Relaxed structures: P42/mnm FeGa3(101) on Pnma LaYO3(001)

1 cell of FeGa3(101) on 1 of LaYO3(001), with [010] along [100]; the film is strained by −1.5% and −5.0% in the plane and +2.2% along its normal. The learned potential PET-MAD placed the film on the substrate, for up to three pairs of terminations. DFT then relaxed up to 6 Å on each side of the interface, with the rest of the substrate held and the rest of the film rigid, and the same atoms of each slab alone.

The interface (20 Fe, 60 Ga, 14 La, 42 O and 14 Y atoms), relaxed in r2SCAN+rVV10:
150
Lattice="6.0746 0 0 0 8.4871 0 0 0 57.6" pbc="T T F"
O 2.26 0.183 7.278
O 2.263 4.059 7.282
O 0.551 6.366 7.69
La 2.94 6.367 7.805
La 3.257 2.121 7.985
Y 0.226 4.265 8.141
Y 0.224 8.466 8.141
O 5.654 2.121 8.282
O 4.309 4.893 9.178
O 4.305 7.842 9.172
O 1.014 4.527 10.098
O 1.011 8.207 10.098
O 2.721 2.122 10.224
La 5.748 6.364 10.86
Y 3.072 4.263 10.956
Y 3.071 8.466 10.956
La 0.363 2.122 11.135
O 3.391 6.366 11.74
O 4.896 0.587 12.114
O 4.896 3.657 12.114
O 1.859 0.587 12.795
O 1.859 3.657 12.795
O 0.364 6.365 13.157
La 3.339 2.122 13.828
Y 0 0 13.921
Y 0 4.244 13.921
La 2.735 6.365 14.014
O 5.711 2.122 14.685
O 4.215 4.83 15.047
O 4.215 7.901 15.047
O 1.178 4.83 15.729
O 1.178 7.901 15.729
O 2.674 2.122 16.091
La 5.772 6.365 16.762
Y 3.037 0 16.855
La 0.302 2.122 16.948
Y 3.037 4.244 16.855
O 3.401 6.365 17.619
O 4.896 0.587 17.981
O 4.896 3.657 17.981
O 1.859 0.587 18.663
O 1.859 3.657 18.663
O 0.364 6.365 19.025
La 3.339 2.122 19.696
Y 0 0 19.789
Y 0 4.244 19.789
La 2.735 6.365 19.882
O 5.711 2.122 20.552
O 4.215 4.83 20.915
O 4.215 7.901 20.915
O 1.258 4.849 21.554
O 1.255 7.902 21.562
O 2.711 2.127 22.008
La 5.766 6.376 22.569
Y 3.059 4.231 22.734
Y 3.055 0.007 22.784
La 0.325 2.082 22.78
O 5.138 0.274 23.55
O 5.125 3.93 23.558
O 3.38 6.353 23.57
O 1.83 0.765 24.555
O 1.988 3.798 24.757
O 0.432 6.357 24.943
Y 5.971 4.26 25.488
Y 6.033 8.46 25.506
La 2.788 6.163 25.767
O 5.481 2.103 25.89
La 3.082 2.17 26.048
O 3.886 8.187 26.343
O 4.094 4.437 26.627
Ga 5.896 2.145 27.933
Ga 4.413 8.149 28.14
Ga 0.304 6.208 28.246
Fe 5.066 4.316 28.384
Fe 0.577 8.478 28.648
Ga 3.559 3.216 29.661
Ga 2.305 7.536 29.754
Ga 4.247 5.819 29.946
Ga 1.502 1.559 29.99
Ga 0.399 3.99 30.446
Ga 5.482 8.208 30.692
Fe 2.327 2.948 31.603
Fe 3.51 7.166 31.702
Ga 3.503 1.014 32.046
Ga 2.287 5.256 32.011
Ga 4.433 3.594 32.358
Ga 1.426 7.815 32.475
Ga 0.456 1.864 32.681
Ga 5.38 6.089 32.685
Fe 0.46 4.163 33.096
Fe 5.379 8.418 33.122
Ga 2.359 3.09 34.153
Ga 3.48 7.332 34.153
Ga 4.436 1.355 34.65
Ga 1.404 5.593 34.652
Ga 5.391 3.861 35.152
Ga 0.447 8.104 35.152
Fe 3.501 2.77 36.2
Fe 2.337 7.013 36.198
Ga 2.323 0.847 36.589
Ga 3.512 5.091 36.59
Ga 1.4 3.378 36.932
Ga 4.44 7.619 36.929
Ga 5.366 1.663 37.282
Ga 0.476 5.905 37.276
Fe 5.374 3.984 37.67
Fe 0.462 8.227 37.668
Ga 3.48 2.892 38.715
Ga 2.359 7.136 38.715
Ga 1.404 1.153 39.214
Ga 4.436 5.402 39.212
Ga 0.447 3.664 39.713
Ga 5.391 7.908 39.713
Fe 2.337 2.572 40.76
Fe 3.501 6.817 40.761
Ga 3.512 0.65 41.152
Ga 2.323 4.894 41.151
Ga 4.44 3.178 41.491
Ga 1.4 7.425 41.493
Ga 0.476 1.465 41.838
Ga 5.366 5.71 41.843
Fe 0.462 3.787 42.23
Fe 5.374 8.031 42.232
Ga 2.359 2.696 43.276
Ga 3.48 6.938 43.276
Ga 4.436 0.962 43.773
Ga 1.404 5.199 43.775
Ga 5.391 3.467 44.275
Ga 0.447 7.71 44.275
Fe 3.5 2.393 45.325
Fe 2.337 6.631 45.325
Ga 2.31 0.481 45.747
Ga 3.515 4.711 45.748
Ga 4.441 7.233 46.021
Ga 1.4 2.985 46.061
Ga 5.336 1.286 46.412
Ga 0.469 5.526 46.391
Fe 5.365 3.611 46.795
Fe 0.457 7.85 46.75
Ga 2.387 6.783 47.794
Ga 3.487 2.539 47.908
Ga 1.212 0.737 48.465
Ga 4.542 4.963 48.492
Ga 0.519 3.309 48.75
Ga 5.34 7.471 48.76
Fe 2.23 2.279 49.798
Fe 3.491 6.546 49.815
Ga 3.456 0.38 50.119
Ga 2.643 4.455 50.32
Ga 1.269 6.933 50.363

The strained slab of P42/mnm FeGa3(101) alone (20 Fe and 60 Ga atoms), relaxed in r2SCAN+rVV10:
80
Lattice="6.0746 0 0 0 8.4871 0 0 0 35.84" pbc="T T F"
Ga 5.749 2.082 6.816
Ga 4.356 8.139 6.82
Ga 0.409 6.137 7.14
Fe 5.264 4.233 7.326
Fe 0.485 8.458 7.336
Ga 2.354 7.561 8.34
Ga 3.542 3.211 8.365
Ga 1.476 1.523 8.722
Ga 4.255 5.756 8.699
Ga 0.468 3.969 9.243
Ga 5.432 8.201 9.371
Fe 2.347 2.901 10.329
Fe 3.497 7.145 10.37
Ga 2.322 5.218 10.749
Ga 3.502 0.975 10.765
Ga 4.451 3.538 11.078
Ga 1.412 7.766 11.125
Ga 0.472 1.823 11.404
Ga 5.371 6.055 11.389
Fe 0.47 4.132 11.813
Fe 5.383 8.379 11.818
Ga 2.368 3.059 12.859
Ga 3.489 7.301 12.859
Ga 4.444 1.325 13.357
Ga 1.412 5.562 13.358
Ga 5.4 3.83 13.858
Ga 0.456 8.073 13.858
Fe 3.509 2.739 14.906
Fe 2.346 6.982 14.904
Ga 2.331 0.816 15.296
Ga 3.521 5.06 15.297
Ga 1.409 3.347 15.638
Ga 4.448 7.588 15.636
Ga 5.374 1.632 15.988
Ga 0.484 5.874 15.983
Fe 5.383 3.953 16.376
Fe 0.471 8.196 16.374
Ga 3.489 2.861 17.421
Ga 2.368 7.105 17.421
Ga 1.412 1.122 17.92
Ga 4.444 5.371 17.918
Ga 0.456 3.633 18.419
Ga 5.4 7.877 18.419
Fe 2.346 2.542 19.466
Fe 3.509 6.786 19.468
Ga 3.521 0.62 19.858
Ga 2.331 4.863 19.857
Ga 4.448 3.147 20.197
Ga 1.409 7.394 20.2
Ga 0.484 1.434 20.544
Ga 5.374 5.679 20.55
Fe 0.471 3.756 20.936
Fe 5.383 8 20.938
Ga 2.368 2.665 21.982
Ga 3.489 6.907 21.982
Ga 4.444 0.931 22.48
Ga 1.412 5.168 22.481
Ga 5.4 3.436 22.981
Ga 0.456 7.679 22.981
Fe 3.509 2.362 24.032
Fe 2.346 6.601 24.031
Ga 2.319 0.45 24.453
Ga 3.523 4.68 24.454
Ga 4.449 7.202 24.727
Ga 1.409 2.954 24.767
Ga 5.345 1.255 25.118
Ga 0.478 5.495 25.097
Fe 5.373 3.58 25.501
Fe 0.466 7.819 25.456
Ga 2.396 6.752 26.501
Ga 3.495 2.508 26.614
Ga 1.221 0.706 27.171
Ga 4.55 4.932 27.198
Ga 0.527 3.278 27.457
Ga 5.349 7.44 27.466
Fe 2.239 2.248 28.505
Fe 3.5 6.515 28.522
Ga 3.464 0.349 28.826
Ga 2.651 4.424 29.026
Ga 1.278 6.902 29.069

The interface (20 Fe, 60 Ga, 14 La, 42 O and 14 Y atoms), relaxed in r2SCAN+rVV10:
150
Lattice="6.0746 0 0 0 8.4871 0 0 0 56" pbc="T T F"
O 2.26 0.183 6.608
O 2.263 4.059 6.612
O 0.551 6.366 7.02
La 2.94 6.367 7.135
La 3.257 2.121 7.315
Y 0.226 4.265 7.471
Y 0.224 8.466 7.471
O 5.654 2.121 7.612
O 4.309 4.893 8.508
O 4.305 7.842 8.502
O 1.014 4.527 9.428
O 1.011 8.207 9.428
O 2.721 2.122 9.554
La 5.748 6.364 10.19
Y 3.072 4.263 10.286
Y 3.071 8.466 10.286
La 0.363 2.122 10.465
O 3.391 6.366 11.07
O 4.896 0.587 11.444
O 4.896 3.657 11.444
O 1.859 0.587 12.125
O 1.859 3.657 12.125
O 0.364 6.365 12.488
La 3.339 2.122 13.158
Y 0 0 13.251
Y 0 4.244 13.251
La 2.735 6.365 13.344
O 5.711 2.122 14.015
O 4.215 4.83 14.377
O 4.215 7.901 14.377
O 1.178 4.83 15.059
O 1.178 7.901 15.059
O 2.674 2.122 15.421
La 5.772 6.365 16.092
Y 3.037 0 16.185
Y 3.037 4.244 16.185
La 0.302 2.122 16.278
O 3.401 6.365 16.949
O 4.896 0.587 17.311
O 4.896 3.657 17.311
O 1.859 0.587 17.993
O 1.859 3.657 17.993
O 0.364 6.365 18.355
La 3.339 2.122 19.026
Y 0 0 19.119
Y 0 4.244 19.119
La 2.735 6.365 19.212
O 5.711 2.122 19.882
O 4.215 4.83 20.245
O 4.215 7.901 20.245
O 1.213 4.818 20.917
O 1.237 7.872 20.883
O 2.707 2.129 21.315
La 5.75 6.378 21.896
Y 3.029 0.008 22.12
La 0.334 2.128 22.082
Y 3.044 4.228 22.086
O 5.064 0.397 22.911
O 3.381 6.354 22.874
O 5.06 3.84 23.019
O 1.665 0.735 23.777
O 1.851 3.816 24
O 0.331 6.373 24.298
Y 5.907 8.469 24.826
Y 5.903 4.283 24.888
La 2.725 6.165 25.122
La 2.692 2.098 25.413
O 3.757 8.313 25.476
O 0.195 2.161 25.803
O 3.958 4.238 25.889
Ga 4.072 8.169 27.398
Ga 5.48 2.22 27.513
Ga 0.447 7.154 27.615
Ga 3.472 4.164 27.935
Fe 2.463 6.196 28.477
Fe 3.612 1.815 28.671
Ga 1.503 2.556 29.057
Ga 2.233 8.483 29.075
Ga 4.549 6.349 29.334
Ga 0.677 4.914 29.409
Ga 5.407 0.609 29.847
Fe 5.41 2.99 29.852
Fe 0.516 7.204 30.095
Ga 3.394 2.093 31.02
Ga 2.454 6.134 30.998
Ga 4.54 4.403 31.52
Ga 1.507 0.093 31.641
Ga 0.506 2.635 31.972
Ga 5.435 6.88 32.087
Fe 2.377 1.603 33.089
Fe 3.541 5.847 33.09
Ga 2.363 3.924 33.48
Ga 3.552 8.168 33.481
Ga 4.48 2.208 33.82
Ga 1.44 6.455 33.822
Ga 0.516 0.495 34.167
Ga 5.406 4.74 34.172
Fe 0.502 2.817 34.558
Fe 5.414 7.061 34.56
Ga 2.399 1.726 35.605
Ga 3.52 5.968 35.605
Ga 1.444 4.229 36.104
Ga 4.476 8.479 36.102
Ga 5.432 2.497 36.604
Ga 0.487 6.741 36.603
Fe 2.377 5.649 37.65
Fe 3.541 1.407 37.652
Ga 3.552 3.727 38.042
Ga 2.363 7.971 38.041
Ga 1.44 2.014 38.384
Ga 4.48 6.255 38.381
Ga 5.406 0.299 38.734
Ga 0.516 4.541 38.728
Fe 5.414 2.62 39.122
Fe 0.502 6.863 39.12
Ga 3.52 1.528 40.166
Ga 2.399 5.772 40.166
Ga 4.476 4.038 40.664
Ga 1.444 8.276 40.665
Ga 0.487 2.3 41.165
Ga 5.432 6.544 41.165
Fe 2.377 1.209 42.211
Fe 3.541 5.453 42.213
Ga 2.363 3.53 42.603
Ga 3.552 7.774 42.604
Ga 4.48 1.814 42.943
Ga 1.44 6.061 42.945
Ga 0.516 0.101 43.29
Ga 5.406 4.346 43.295
Fe 0.502 2.423 43.681
Fe 5.414 6.667 43.683
Ga 2.396 1.376 44.718
Ga 3.547 5.601 44.809
Ga 1.433 3.872 45.235
Ga 4.483 8.105 45.212
Ga 5.433 2.114 45.691
Ga 0.369 6.314 45.794
Fe 3.55 1.063 46.722
Fe 2.336 5.28 46.798
Ga 2.438 7.582 47.049
Ga 3.577 3.404 47.198
Ga 1.429 1.679 47.438
Ga 5.211 8.306 47.944
Ga 0.528 4.137 48.032
Fe 5.359 2.16 48.136
Ga 4.45 5.713 48.066
Fe 0.574 6.53 48.209
Ga 3.483 1.426 49.376
Ga 2.342 5.758 49.459
Ga 1.349 8.428 49.48

The strained slab of P42/mnm FeGa3(101) alone (20 Fe and 60 Ga atoms), relaxed in r2SCAN+rVV10:
80
Lattice="6.0746 0 0 0 8.4871 0 0 0 35.84" pbc="T T F"
Ga 4.325 8.238 6.842
Ga 5.385 2.316 6.945
Ga 0.388 6.868 6.989
Fe 3.51 1.659 8.129
Fe 2.281 5.968 8.13
Ga 3.502 4.016 8.308
Ga 1.353 2.465 8.403
Ga 2.175 8.313 8.414
Ga 4.416 6.454 8.828
Ga 0.47 4.789 9.132
Ga 5.373 0.583 9.293
Fe 5.31 2.9 9.514
Fe 0.441 7.121 9.584
Ga 3.33 1.92 10.53
Ga 2.348 6.104 10.59
Ga 1.395 0.09 11.092
Ga 4.4 4.329 11.08
Ga 0.413 2.576 11.545
Ga 5.349 6.82 11.598
Fe 2.294 1.541 12.625
Fe 3.457 5.786 12.627
Ga 2.28 3.863 13.017
Ga 3.469 8.107 13.017
Ga 4.396 2.147 13.357
Ga 1.357 6.394 13.359
Ga 0.432 0.434 13.704
Ga 5.322 4.679 13.709
Fe 0.419 2.756 14.095
Fe 5.331 7 14.097
Ga 2.316 1.665 15.142
Ga 3.437 5.907 15.142
Ga 1.36 4.168 15.641
Ga 4.392 8.418 15.639
Ga 5.348 2.436 16.14
Ga 0.404 6.679 16.14
Fe 3.457 1.345 17.188
Fe 2.294 5.588 17.187
Ga 3.469 3.666 17.579
Ga 2.28 7.909 17.578
Ga 1.357 1.953 17.92
Ga 4.396 6.194 17.918
Ga 5.322 0.238 18.27
Ga 0.432 4.48 18.265
Fe 5.331 2.559 18.659
Fe 0.419 6.802 18.657
Ga 3.437 1.466 19.703
Ga 2.316 5.711 19.703
Ga 4.392 3.977 20.2
Ga 1.36 8.215 20.202
Ga 0.404 2.239 20.701
Ga 5.348 6.483 20.702
Fe 2.294 1.147 21.748
Fe 3.457 5.392 21.75
Ga 2.28 3.469 22.139
Ga 3.469 7.713 22.14
Ga 4.396 1.753 22.479
Ga 1.357 6 22.482
Ga 0.432 0.04 22.826
Ga 5.322 4.285 22.832
Fe 0.419 2.362 23.218
Fe 5.331 6.606 23.22
Ga 2.312 1.315 24.254
Ga 3.463 5.539 24.346
Ga 4.4 8.044 24.749
Ga 1.349 3.811 24.771
Ga 5.349 2.053 25.228
Ga 0.286 6.252 25.331
Fe 3.466 1.002 26.259
Fe 2.252 5.219 26.335
Ga 2.354 7.52 26.586
Ga 3.494 3.343 26.735
Ga 1.346 1.617 26.975
Ga 5.127 8.245 27.48
Ga 0.445 4.076 27.568
Ga 4.366 5.651 27.603
Fe 5.275 2.099 27.673
Fe 0.49 6.469 27.746
Ga 3.4 1.365 28.913
Ga 2.258 5.697 28.996
Ga 1.265 8.367 29.016

The interface (20 Fe, 60 Ga, 14 La, 42 O and 14 Y atoms), relaxed in r2SCAN+rVV10:
150
Lattice="6.0746 0 0 0 8.4871 0 0 0 57.6" pbc="T T F"
O 2.26 0.183 7.177
O 2.263 4.059 7.181
O 0.551 6.366 7.589
La 2.94 6.367 7.704
La 3.257 2.121 7.884
Y 0.226 4.265 8.04
Y 0.224 8.466 8.04
O 5.654 2.121 8.181
O 4.309 4.893 9.077
O 4.305 7.842 9.071
O 1.014 4.527 9.997
O 1.011 8.207 9.997
O 2.721 2.122 10.123
La 5.748 6.364 10.759
Y 3.072 4.263 10.855
Y 3.071 8.466 10.855
La 0.363 2.122 11.034
O 3.391 6.366 11.639
O 4.896 0.587 12.012
O 4.896 3.657 12.012
O 1.859 0.587 12.694
O 1.859 3.657 12.694
O 0.364 6.365 13.056
La 3.339 2.122 13.727
Y 0 0 13.82
Y 0 4.244 13.82
La 2.735 6.365 13.913
O 5.711 2.122 14.584
O 4.215 4.83 14.946
O 4.215 7.901 14.946
O 1.178 4.83 15.628
O 1.178 7.901 15.628
O 2.674 2.122 15.99
La 5.772 6.365 16.661
Y 3.037 0 16.754
La 0.302 2.122 16.847
Y 3.037 4.244 16.754
O 3.401 6.365 17.517
O 4.896 0.587 17.88
O 4.896 3.657 17.88
O 1.859 0.587 18.561
O 1.859 3.657 18.561
O 0.364 6.365 18.924
La 3.339 2.122 19.594
Y 0 0 19.688
Y 0 4.244 19.688
La 2.735 6.365 19.781
O 5.711 2.122 20.451
O 4.215 4.83 20.814
O 4.215 7.901 20.814
O 1.258 7.866 21.441
O 1.217 4.806 21.489
O 2.708 2.142 21.892
La 5.748 6.372 22.458
Y 3.038 0.019 22.669
La 0.342 2.147 22.669
Y 3.045 4.244 22.66
O 5.115 0.346 23.409
O 3.377 6.372 23.432
O 5.085 3.916 23.556
O 1.765 0.765 24.404
O 1.916 3.795 24.635
O 0.377 6.358 24.854
Y 5.974 8.465 25.325
Y 5.939 4.276 25.446
La 2.747 6.233 25.673
La 3.04 2.141 25.959
O 5.522 2.124 25.961
O 3.861 8.273 26.114
O 4.019 4.461 26.536
Ga 5.875 1.89 27.872
Ga 4.199 8.238 28.003
Ga 0.78 7.546 28.233
Ga 3.772 4.378 28.517
Fe 2.749 6.462 29.127
Ga 1.732 2.741 29.217
Fe 4.032 2.098 29.367
Ga 2.581 0.267 29.813
Ga 4.878 6.528 29.9
Ga 1.005 5.058 29.978
Fe 5.594 3.19 30.421
Ga 5.74 0.824 30.485
Fe 0.824 7.402 30.704
Ga 2.758 6.325 31.594
Ga 3.606 2.286 31.654
Ga 4.851 4.663 32.077
Ga 1.765 0.258 32.305
Ga 0.789 2.871 32.544
Ga 5.711 7.094 32.692
Fe 2.652 1.813 33.701
Fe 3.815 6.057 33.703
Ga 2.637 4.135 34.092
Ga 3.826 8.378 34.093
Ga 4.754 2.419 34.432
Ga 1.714 6.665 34.435
Ga 0.79 0.705 34.779
Ga 5.68 4.95 34.785
Fe 0.776 3.027 35.171
Fe 5.688 7.271 35.173
Ga 2.673 1.936 36.218
Ga 3.794 6.179 36.218
Ga 4.75 0.202 36.715
Ga 1.718 4.44 36.717
Ga 5.706 2.708 37.216
Ga 0.761 6.951 37.216
Fe 3.815 1.617 38.264
Fe 2.652 5.859 38.263
Ga 3.826 3.938 38.655
Ga 2.637 8.181 38.654
Ga 1.714 2.225 38.996
Ga 4.754 6.465 38.994
Ga 5.68 0.51 39.346
Ga 0.79 4.752 39.341
Fe 5.688 2.831 39.735
Fe 0.776 7.074 39.733
Ga 3.794 1.738 40.779
Ga 2.673 5.983 40.779
Ga 1.718 -0.001 41.278
Ga 4.75 4.249 41.276
Ga 0.761 2.51 41.777
Ga 5.706 6.754 41.778
Fe 2.652 1.419 42.824
Fe 3.815 5.663 42.826
Ga 2.637 3.74 43.215
Ga 3.826 7.984 43.216
Ga 4.754 2.025 43.555
Ga 1.714 6.271 43.558
Ga 0.79 0.311 43.902
Ga 5.68 4.556 43.908
Fe 0.776 2.633 44.294
Fe 5.688 6.877 44.296
Ga 3.764 5.788 45.322
Ga 2.672 1.571 45.384
Ga 4.734 8.297 45.841
Ga 1.71 4.031 45.876
Ga 5.777 2.288 46.318
Ga 0.806 6.559 46.305
Fe 3.872 1.254 47.417
Fe 2.616 5.482 47.391
Ga 2.613 7.822 47.785
Ga 3.752 3.55 47.917
Ga 4.798 5.978 47.859
Ga 1.817 1.783 48.472
Fe 5.631 2.305 48.626
Ga 0.805 4.253 48.622
Ga 5.429 0.005 48.67
Fe 0.727 6.613 48.94
Ga 2.769 5.876 49.859
Ga 1.461 8.433 50.355
Ga 5.201 6.054 50.477

The strained slab of P42/mnm FeGa3(101) alone (20 Fe and 60 Ga atoms), relaxed in r2SCAN+rVV10:
80
Lattice="6.0746 0 0 0 8.4871 0 0 0 38.4" pbc="T T F"
Ga 4.162 0.951 7.748
Ga 4.322 6.873 7.719
Ga 0.749 6.806 8.255
Ga 3.852 4.41 9.215
Fe 2.72 6.364 9.373
Ga 2.553 0.193 9.749
Fe 3.93 2.175 9.676
Ga 1.683 2.781 9.871
Ga 5.838 0.878 10.257
Ga 0.823 5.115 10.345
Ga 4.74 6.903 10.325
Fe 5.562 3.166 10.742
Fe 0.784 7.449 10.882
Ga 2.655 6.354 11.884
Ga 3.739 2.158 11.981
Ga 4.776 4.667 12.318
Ga 1.7 0.352 12.424
Ga 0.75 2.854 12.839
Ga 5.714 7.112 12.925
Fe 2.634 1.788 13.94
Fe 3.797 6.032 13.942
Ga 2.619 4.109 14.331
Ga 3.809 8.353 14.332
Ga 4.736 2.393 14.671
Ga 1.696 6.64 14.674
Ga 0.772 0.68 15.018
Ga 5.662 4.925 15.024
Fe 0.759 3.002 15.41
Fe 5.67 7.246 15.412
Ga 2.655 1.911 16.457
Ga 3.776 6.153 16.457
Ga 4.732 0.177 16.954
Ga 1.7 4.415 16.956
Ga 5.688 2.682 17.455
Ga 0.744 6.926 17.455
Fe 3.797 1.591 18.503
Fe 2.634 5.834 18.502
Ga 3.809 3.912 18.894
Ga 2.619 8.156 18.893
Ga 1.696 2.2 19.235
Ga 4.736 6.44 19.233
Ga 5.662 0.484 19.585
Ga 0.772 4.726 19.58
Fe 5.67 2.805 19.974
Fe 0.759 7.048 19.972
Ga 3.776 1.713 21.018
Ga 2.655 5.957 21.018
Ga 4.732 4.223 21.515
Ga 1.7 8.461 21.517
Ga 0.744 2.485 22.017
Ga 5.688 6.729 22.017
Fe 2.634 1.394 23.063
Fe 3.797 5.638 23.065
Ga 2.619 3.715 23.454
Ga 3.809 7.959 23.455
Ga 4.736 1.999 23.794
Ga 1.696 6.246 23.797
Ga 0.772 0.286 24.141
Ga 5.662 4.531 24.147
Fe 0.759 2.608 24.533
Fe 5.67 6.852 24.535
Ga 2.654 1.546 25.623
Ga 3.746 5.763 25.561
Ga 1.692 4.006 26.115
Ga 4.716 8.271 26.08
Ga 0.788 6.534 26.544
Ga 5.759 2.262 26.557
Fe 2.598 5.457 27.63
Fe 3.854 1.229 27.656
Ga 2.595 7.797 28.024
Ga 4.78 5.953 28.099
Ga 3.734 3.525 28.156
Ga 1.799 1.757 28.711
Fe 5.613 2.28 28.865
Ga 0.787 4.228 28.861
Ga 5.411 8.466 28.909
Fe 0.709 6.588 29.179
Ga 2.751 5.851 30.098
Ga 1.443 8.408 30.594
Ga 5.183 6.029 30.716
